Relaxed structures: Ge0.875Sn0.125/Si0.21875Ge0.6875Sn0.09375 on Ge0.9Sn0.1(001)

Each layer is strained to the substrate's lattice, and an alloy is one quasirandom cell.

Bulk Si0.21875Ge0.6875Sn0.09375, strained in its (001) plane (22 Ge, 7 Si and 3 Sn atoms), relaxed in r2SCAN+rVV10:
32
Lattice="8.1162 0 0 0 8.1162 0 0 0 11.2802" pbc="T T T"
Ge 0.011 0.003 0.659
Ge 4.053 0.014 0.656
Ge 4.033 4.047 0.673
Ge 0.033 4.057 0.676
Ge 6.059 8.108 2.044
Ge 2.063 0.02 2.07
Ge 2.051 4.042 2.098
Ge 6.071 4.073 2.073
Si 2.13 2.029 3.405
Ge 5.976 2.01 3.438
Ge 2.05 6.092 3.472
Ge 6.064 6.117 3.5
Sn 0.041 1.954 4.827
Ge 0.019 6.155 4.843
Ge 3.996 2.013 4.922
Ge 4.032 6.107 4.944
Si 3.934 8.115 6.304
Ge 4.039 4.061 6.37
Sn 8.115 4.135 6.434
Ge 0.134 8.027 6.373
Si 2.072 8.072 7.788
Sn 6.057 8.108 7.758
Ge 2.121 4.092 7.897
Ge 5.982 4.063 7.877
Ge 2.05 1.983 9.206
Si 2.042 6.125 9.203
Ge 6.072 2.089 9.303
Ge 6.086 6.026 9.303
Si 0.019 2.037 10.588
Si 4.044 2.025 10.61
Si 0.05 6.081 10.574
Ge 4.012 6.094 10.596

A superlattice of the two layers (79 Ge, 8 Si and 9 Sn atoms), relaxed in r2SCAN:
96
Lattice="8.1162 0 0 0 8.1162 0 0 0 34.2813" pbc="T T T"
Ge 4.067 -0.001 0.712
Ge 4.072 4.054 0.694
Ge 8.099 4.175 0.766
Ge 8.108 7.993 0.783
Ge 2.036 4.104 2.092
Ge 2.037 8.066 2.138
Ge 6.079 4.085 2.161
Ge 6.082 8.082 2.166
Ge 1.946 2.052 3.422
Ge 6.176 2.026 3.523
Ge 2.071 6.056 3.585
Ge 6.05 6.083 3.625
Ge 0.053 2.047 4.957
Sn 4.013 2.044 4.972
Ge 0.022 6.067 4.961
Ge 4.039 6.059 5.07
Ge 0.105 8.108 6.329
Ge 0.026 4.067 6.416
Ge 3.939 8.05 6.467
Ge 4.044 4.107 6.553
Sn 6.12 0.059 7.841
Ge 6.131 4.022 7.856
Ge 1.996 4.086 7.931
Ge 1.981 8.084 7.919
Ge 1.944 2.027 9.292
Ge 6.186 2.128 9.37
Ge 2.008 6.086 9.405
Sn 6.09 6.014 9.495
Ge 0.029 2.053 10.829
Sn 4.043 2.05 10.843
Ge 0.109 6.078 10.926
Ge 3.938 6.074 10.95
Ge 0.025 0.01 12.263
Ge 0.051 4.06 12.294
Ge 4.01 4.124 12.419
Ge 4.034 8.056 12.382
Ge 6.133 4.093 13.702
Ge 6.13 8.086 13.703
Ge 1.986 0.002 13.76
Ge 1.982 4.061 13.799
Ge 6.18 2.032 15.059
Ge 1.935 2.026 15.153
Ge 1.984 6.094 15.193
Ge 6.132 6.088 15.167
Ge 4.064 6.084 16.531
Sn 4.085 2.037 16.588
Ge 8.088 2.028 16.604
Ge 8.109 6.093 16.649
Ge 8.099 4.052 18.048
Ge 4.066 8 18.02
Ge 8.107 0.012 18.051
Ge 4.078 4.178 18.052
Ge 2.048 4.067 19.428
Ge 2.066 8.11 19.429
Ge 6.049 8.083 19.438
Ge 6.07 4.1 19.491
Si 2.152 2.034 20.733
Ge 5.952 2.006 20.811
Ge 2.027 6.085 20.86
Ge 6.081 6.123 20.928
Sn 0.051 1.956 22.163
Ge 3.984 2.014 22.302
Ge 4.023 6.105 22.328
Ge 0.025 6.154 22.266
Si 3.925 0 23.685
Sn -0.001 4.11 23.824
Ge 4.034 4.06 23.757
Ge 0.139 8.052 23.756
Sn 6.054 0 25.14
Si 2.074 8.078 25.175
Ge 2.122 4.085 25.29
Ge 5.976 4.054 25.27
Ge 2.056 1.976 26.599
Si 2.042 6.128 26.585
Ge 6.064 2.084 26.706
Ge 6.084 6.028 26.691
Si 0.026 2.034 27.972
Si 4.036 2.015 28.018
Si 0.058 6.08 27.955
Ge 4.004 6.1 27.997
Ge 0.017 0 29.321
Ge 4.018 4.042 29.348
Ge 0.05 4.055 29.333
Ge 4.048 0.014 29.368
Ge 6.082 4.066 30.699
Ge 6.088 8.105 30.723
Ge 2.036 0.02 30.776
Ge 2.043 4.034 30.8
Si 2.103 2.021 32.133
Ge 6.022 2.03 32.086
Ge 6.084 6.083 32.136
Ge 2.034 6.091 32.181
Ge 4.048 2.023 33.549
Sn 0.013 2.023 33.603
Ge 4.074 6.089 33.576
Ge 8.101 6.088 33.554
